Relaxed surfaces of NaN11Ti4Nb4Sc2 (P63mc)

Miller indices refer to the conventional cell with roughly a = 3.0 Å, c = 58.0 Å. A slab's termination, or an adsorbate's site, needn't be the most stable one. Unless it was free, the lattice is the bulk crystal's, which may come from another functional.

A (0001) slab (22 N, 2 Na, 8 Nb, 4 Sc and 8 Ti atoms), relaxed in r2SCAN with the first 38 atoms held:
44
Lattice="3.0429 0 0 -1.5214 2.6352 0 0 0 70.7259" pbc="T T F"
N 0 0 11.481
Nb 1.521 0.878 12.828
N 0 0 14.17
Sc 0 1.757 15.479
N 1.521 0.878 16.798
Nb 0 0 18.141
N 1.521 0.878 19.486
Sc 0 1.757 20.797
N 0 0 22.115
Nb 1.521 0.878 23.456
N 0 0 24.809
Ti 0 1.757 26.093
N 1.521 0.878 27.237
Ti 0 0 28.437
N 0 1.757 29.671
Ti 1.521 0.878 30.903
N 0 0 32.065
Nb 0 1.757 33.402
N 1.521 0.878 34.517
Na 0 0 36.209
N 0 1.757 37.979
Ti 1.521 0.878 38.909
N 0 0 40.24
Nb 0 1.757 41.587
N 0 0 42.928
Sc 1.521 0.878 44.238
N 0 1.757 45.556
Nb 0 0 46.9
N 0 1.757 48.244
Sc 1.521 0.878 49.555
N 0 0 50.874
Nb 0 1.757 52.214
N 0 0 53.567
Ti 1.521 0.878 54.852
N 0 1.757 55.995
Ti 0 0 57.196
N 1.521 0.878 58.429
Ti 0 1.757 59.662
Na 0 0 7.503
N 1.521 0.878 9.208
Ti 0 1.757 10.172
N 0 0 60.875
Nb 1.521 0.878 62.27
N 0 1.757 63.204

A (0001) slab with O added as an adsorbate (66 N, 6 Na, 24 Nb, 1 O, 12 Sc and 24 Ti atoms), relaxed in r2SCAN with the first 123 atoms held:
133
Lattice="0 5.2704 0 -4.5643 2.6352 0 0 0 70.7259" pbc="T T F"
Na 0 0 6.253
Na -1.521 2.635 6.253
Na -3.043 5.27 6.253
N -1.521 0.878 7.958
N -3.043 3.514 7.958
N 0 3.514 7.958
Ti -3.043 1.757 8.922
Ti 0 1.757 8.922
Ti -1.521 4.392 8.922
N 0 0 10.231
N -1.521 2.635 10.231
N -3.043 5.27 10.231
Nb -1.521 0.878 11.578
Nb -3.043 3.514 11.578
Nb 0 3.514 11.578
N 0 0 12.92
N -1.521 2.635 12.92
N -3.043 5.27 12.92
Sc -3.043 1.757 14.229
Sc 0 1.757 14.229
Sc -1.521 4.392 14.229
N -1.521 0.878 15.548
N -3.043 3.514 15.548
N 0 3.514 15.548
Nb 0 0 16.891
Nb -1.521 2.635 16.891
Nb -3.043 5.27 16.891
N -1.521 0.878 18.236
N -3.043 3.514 18.236
N 0 3.514 18.236
Sc -3.043 1.757 19.547
Sc 0 1.757 19.547
Sc -1.521 4.392 19.547
N 0 0 20.865
N -1.521 2.635 20.865
N -3.043 5.27 20.865
Nb -1.521 0.878 22.206
Nb -3.043 3.514 22.206
Nb 0 3.514 22.206
N 0 0 23.559
N -1.521 2.635 23.559
N -3.043 5.27 23.559
Ti -3.043 1.757 24.843
Ti 0 1.757 24.843
Ti -1.521 4.392 24.843
N -1.521 0.878 25.987
N -3.043 3.514 25.987
N 0 3.514 25.987
Ti 0 0 27.187
Ti -1.521 2.635 27.187
Ti -3.043 5.27 27.187
N -3.043 1.757 28.421
N 0 1.757 28.421
N -1.521 4.392 28.421
Ti -1.521 0.878 29.653
Ti -3.043 3.514 29.653
Ti 0 3.514 29.653
N 0 0 30.815
N -1.521 2.635 30.815
N -3.043 5.27 30.815
Nb -3.043 1.757 32.152
Nb 0 1.757 32.152
Nb -1.521 4.392 32.152
N -1.521 0.878 33.267
N -3.043 3.514 33.267
N 0 3.514 33.267
Na 0 0 34.959
Na -1.521 2.635 34.959
Na -3.043 5.27 34.959
N -3.043 1.757 36.729
N 0 1.757 36.729
N -1.521 4.392 36.729
Ti -1.521 0.878 37.659
Ti -3.043 3.514 37.659
Ti 0 3.514 37.659
N 0 0 38.99
N -1.521 2.635 38.99
N -3.043 5.27 38.99
Nb -3.043 1.757 40.337
Nb 0 1.757 40.337
Nb -1.521 4.392 40.337
N 0 0 41.678
N -1.521 2.635 41.678
N -3.043 5.27 41.678
Sc -1.521 0.878 42.988
Sc -3.043 3.514 42.988
Sc 0 3.514 42.988
N -3.043 1.757 44.306
N 0 1.757 44.306
N -1.521 4.392 44.306
Nb 0 0 45.65
Nb -1.521 2.635 45.65
Nb -3.043 5.27 45.65
N -3.043 1.757 46.994
N 0 1.757 46.994
N -1.521 4.392 46.994
Sc -1.521 0.878 48.305
Sc -3.043 3.514 48.305
Sc 0 3.514 48.305
N 0 0 49.624
N -1.521 2.635 49.624
N -3.043 5.27 49.624
Nb -3.043 1.757 50.964
Nb 0 1.757 50.964
Nb -1.521 4.392 50.964
N 0 0 52.317
N -1.521 2.635 52.317
N -3.043 5.27 52.317
Ti -1.521 0.878 53.602
Ti -3.043 3.514 53.602
Ti 0 3.514 53.602
N -3.043 1.757 54.745
N 0 1.757 54.745
N -1.521 4.392 54.745
Ti 0 0 55.946
Ti -1.521 2.635 55.946
Ti -3.043 5.27 55.946
N -1.521 0.878 57.179
N -3.043 3.514 57.179
N 0 3.514 57.179
Ti -3.043 1.757 58.412
Ti 0 1.757 58.412
Ti -1.521 4.392 58.412
N -1.462 2.601 59.554
N -0.06 5.236 59.554
N -3.043 5.339 59.554
Nb -1.521 0.878 60.982
Nb 0 3.514 60.982
N -0.087 1.807 61.988
N -1.434 4.442 61.988
N -3.043 6.927 61.988
Nb -3.043 3.514 62.738
O -3.043 3.514 64.436

A (0001) slab (66 N, 6 Na, 24 Nb, 12 Sc and 24 Ti atoms), relaxed in r2SCAN with the first 123 atoms held:
132
Lattice="0 5.2704 0 -4.5643 2.6352 0 0 0 70.7259" pbc="T T F"
Na 0 0 6.253
Na -1.521 2.635 6.253
Na -3.043 5.27 6.253
N -1.521 0.878 7.958
N -3.043 3.514 7.958
N 0 3.514 7.958
Ti -3.043 1.757 8.922
Ti 0 1.757 8.922
Ti -1.521 4.392 8.922
N 0 0 10.231
N -1.521 2.635 10.231
N -3.043 5.27 10.231
Nb -1.521 0.878 11.578
Nb -3.043 3.514 11.578
Nb 0 3.514 11.578
N 0 0 12.92
N -1.521 2.635 12.92
N -3.043 5.27 12.92
Sc -3.043 1.757 14.229
Sc 0 1.757 14.229
Sc -1.521 4.392 14.229
N -1.521 0.878 15.548
N -3.043 3.514 15.548
N 0 3.514 15.548
Nb 0 0 16.891
Nb -1.521 2.635 16.891
Nb -3.043 5.27 16.891
N -1.521 0.878 18.236
N -3.043 3.514 18.236
N 0 3.514 18.236
Sc -3.043 1.757 19.547
Sc 0 1.757 19.547
Sc -1.521 4.392 19.547
N 0 0 20.865
N -1.521 2.635 20.865
N -3.043 5.27 20.865
Nb -1.521 0.878 22.206
Nb -3.043 3.514 22.206
Nb 0 3.514 22.206
N 0 0 23.559
N -1.521 2.635 23.559
N -3.043 5.27 23.559
Ti -3.043 1.757 24.843
Ti 0 1.757 24.843
Ti -1.521 4.392 24.843
N -1.521 0.878 25.987
N -3.043 3.514 25.987
N 0 3.514 25.987
Ti 0 0 27.187
Ti -1.521 2.635 27.187
Ti -3.043 5.27 27.187
N -3.043 1.757 28.421
N 0 1.757 28.421
N -1.521 4.392 28.421
Ti -1.521 0.878 29.653
Ti -3.043 3.514 29.653
Ti 0 3.514 29.653
N 0 0 30.815
N -1.521 2.635 30.815
N -3.043 5.27 30.815
Nb -3.043 1.757 32.152
Nb 0 1.757 32.152
Nb -1.521 4.392 32.152
N -1.521 0.878 33.267
N -3.043 3.514 33.267
N 0 3.514 33.267
Na 0 0 34.959
Na -1.521 2.635 34.959
Na -3.043 5.27 34.959
N -3.043 1.757 36.729
N 0 1.757 36.729
N -1.521 4.392 36.729
Ti -1.521 0.878 37.659
Ti -3.043 3.514 37.659
Ti 0 3.514 37.659
N 0 0 38.99
N -1.521 2.635 38.99
N -3.043 5.27 38.99
Nb -3.043 1.757 40.337
Nb 0 1.757 40.337
Nb -1.521 4.392 40.337
N 0 0 41.678
N -1.521 2.635 41.678
N -3.043 5.27 41.678
Sc -1.521 0.878 42.988
Sc -3.043 3.514 42.988
Sc 0 3.514 42.988
N -3.043 1.757 44.306
N 0 1.757 44.306
N -1.521 4.392 44.306
Nb 0 0 45.65
Nb -1.521 2.635 45.65
Nb -3.043 5.27 45.65
N -3.043 1.757 46.994
N 0 1.757 46.994
N -1.521 4.392 46.994
Sc -1.521 0.878 48.305
Sc -3.043 3.514 48.305
Sc 0 3.514 48.305
N 0 0 49.624
N -1.521 2.635 49.624
N -3.043 5.27 49.624
Nb -3.043 1.757 50.964
Nb 0 1.757 50.964
Nb -1.521 4.392 50.964
N 0 0 52.317
N -1.521 2.635 52.317
N -3.043 5.27 52.317
Ti -1.521 0.878 53.602
Ti -3.043 3.514 53.602
Ti 0 3.514 53.602
N -3.043 1.757 54.745
N 0 1.757 54.745
N -1.521 4.392 54.745
Ti 0 0 55.946
Ti -1.521 2.635 55.946
Ti -3.043 5.27 55.946
N -1.521 0.878 57.179
N -3.043 3.514 57.179
N 0 3.514 57.179
Ti -3.043 1.757 58.412
Ti 0 1.757 58.412
Ti -1.521 4.392 58.412
N -4.52 2.661 59.62
N -1.566 2.661 59.62
N -3.043 5.219 59.62
Nb -1.521 0.878 60.925
Nb 0 3.514 60.925
Nb -3.043 3.514 61.214
N -0.017 1.767 61.951
N -1.504 4.402 61.951
N -3.043 7.007 61.951
